Relaxed structures from a DFT study of CH adsorbed on Mo/Si-terminated tetragonal MoSi2(110)

They can include metastable forms and reference structures, such as a clean host or a free molecule. Learned potentials proposed many of the starting structures, and made any amorphous part.

A slab (CHMo28Si56), relaxed in rev-vdW-DF2 with the first 42 atoms held:
86
Lattice="12.0174 0 0 -6.0044 10.4182 0 0 0 22.5" pbc="T T F"
Si 10.746 0.245 6
Mo 8.155 0.744 6
Si 5.564 1.243 6
Si 3.021 1.733 6
Mo 0.43 2.232 6
Si 9.857 2.732 6
Si 7.314 3.222 6
Mo 4.723 3.721 6
Si 2.132 4.22 6
Si -0.411 4.71 6
Mo -3.002 5.209 6
Si 6.424 5.708 6
Si 3.881 6.198 6
Mo 1.29 6.697 6
Si -1.301 7.197 6
Si -3.844 7.686 6
Mo 5.583 8.186 6
Si 2.992 8.685 6
Si 0.449 9.175 6
Mo -2.142 9.674 6
Si -4.733 10.173 6
Mo 0 0 8.274
Si 9.426 0.499 8.274
Si 6.884 0.989 8.274
Mo 4.293 1.488 8.274
Si 1.702 1.988 8.274
Si -0.841 2.477 8.274
Mo 8.585 2.977 8.274
Si 5.994 3.476 8.274
Si 3.451 3.966 8.274
Mo 0.86 4.465 8.274
Si -1.731 4.964 8.274
Si 7.744 5.454 8.274
Mo 5.153 5.953 8.274
Si 2.562 6.452 8.274
Si 0.019 6.942 8.274
Mo -2.572 7.441 8.274
Si 6.854 7.941 8.274
Si 4.312 8.431 8.274
Mo 1.721 8.93 8.274
Si -0.871 9.429 8.274
Si -3.413 9.919 8.274
Mo 8.148 0.742 10.545
Mo 0.43 2.232 10.508
Mo 4.73 3.723 10.544
Mo 9.012 5.211 10.521
Mo 1.286 6.68 10.506
Mo 5.587 8.203 10.506
Mo -2.139 9.672 10.521
Si 10.74 0.253 10.577
Si 5.572 1.237 10.585
Si 3.029 1.732 10.573
Si 9.848 2.733 10.572
Si 7.305 3.228 10.585
Si 2.137 4.212 10.577
Si -0.416 4.704 10.56
Si 6.425 5.734 10.559
Si 3.875 6.21 10.556
Si -1.303 7.187 10.564
Si -3.841 7.696 10.564
Si 2.998 8.673 10.556
Si 0.448 9.148 10.559
Si -4.728 10.178 10.56
Mo 0.021 0.032 12.714
Mo 4.336 1.47 12.744
Mo 8.544 2.997 12.743
Mo 0.84 4.434 12.714
Mo 5.125 6.02 12.707
Mo -2.572 7.442 12.715
Mo 1.749 8.863 12.706
Si 6.919 0.733 12.826
Si 1.717 1.976 12.791
Si -0.856 2.488 12.791
Si 5.96 3.732 12.825
Si -1.766 4.935 12.817
Si 7.765 5.501 12.84
Si 2.529 6.388 12.817
Si 0.043 6.926 12.812
Si 6.83 7.958 12.812
Si 4.344 8.495 12.818
Si -0.892 9.383 12.839
Si -3.378 9.949 12.817
Si 9.423 0.477 12.886
Si 3.455 3.988 12.886
C 6.442 2.233 13.764
H 6.442 2.236 14.861

A slab (CHMo28Si56), relaxed in rev-vdW-DF2 with the first 42 atoms held:
86
Lattice="12.0174 0 0 -6.0044 10.4182 0 0 0 22.5" pbc="T T F"
Si 10.746 0.245 6
Mo 8.155 0.744 6
Si 5.564 1.243 6
Si 3.021 1.733 6
Mo 0.43 2.232 6
Si 9.857 2.732 6
Si 7.314 3.222 6
Mo 4.723 3.721 6
Si 2.132 4.22 6
Si -0.411 4.71 6
Mo -3.002 5.209 6
Si 6.424 5.708 6
Si 3.881 6.198 6
Mo 1.29 6.697 6
Si -1.301 7.197 6
Si -3.844 7.686 6
Mo 5.583 8.186 6
Si 2.992 8.685 6
Si 0.449 9.175 6
Mo -2.142 9.674 6
Si -4.733 10.173 6
Mo 0 0 8.274
Si 9.426 0.499 8.274
Si 6.884 0.989 8.274
Mo 4.293 1.488 8.274
Si 1.702 1.988 8.274
Si -0.841 2.477 8.274
Mo 8.585 2.977 8.274
Si 5.994 3.476 8.274
Si 3.451 3.966 8.274
Mo 0.86 4.465 8.274
Si -1.731 4.964 8.274
Si 7.744 5.454 8.274
Mo 5.153 5.953 8.274
Si 2.562 6.452 8.274
Si 0.019 6.942 8.274
Mo -2.572 7.441 8.274
Si 6.854 7.941 8.274
Si 4.312 8.431 8.274
Mo 1.721 8.93 8.274
Si -0.871 9.429 8.274
Si -3.413 9.919 8.274
Mo 8.156 0.738 10.523
Si 3.033 1.73 10.538
Si 9.844 2.735 10.538
Mo 4.722 3.727 10.523
Mo -3.003 5.213 10.519
Mo 1.291 6.705 10.501
Mo 5.582 8.179 10.501
Mo -2.142 9.671 10.519
Si 10.747 0.24 10.586
Si 5.571 1.242 10.567
Mo 0.43 2.233 10.558
Si 7.306 3.223 10.567
Si 2.131 4.225 10.586
Si -0.409 4.715 10.586
Si 6.425 5.711 10.572
Si 3.878 6.201 10.563
Si -1.298 7.194 10.563
Si -3.847 7.689 10.563
Si 2.995 8.682 10.564
Si 0.448 9.172 10.572
Si -4.735 10.168 10.586
Mo 4.308 1.486 12.71
Mo 8.569 2.98 12.71
Mo 5.15 5.985 12.716
Mo -2.572 7.442 12.711
Mo 1.723 8.899 12.716
Mo 0.004 0.024 12.755
Si 6.922 0.975 12.841
Si 1.824 1.965 12.818
Si -0.964 2.5 12.818
Si 5.955 3.49 12.841
Mo 0.856 4.442 12.755
Si -1.776 4.969 12.849
Si 7.769 5.452 12.826
Si 2.527 6.425 12.793
Si 0.044 6.91 12.793
Si 6.829 7.973 12.793
Si 4.346 8.459 12.793
Si -0.897 9.431 12.827
Si -3.369 9.914 12.849
Si 9.384 0.499 12.858
Si 3.493 3.966 12.859
C 0.43 2.232 14.002
H 0.43 2.232 15.098
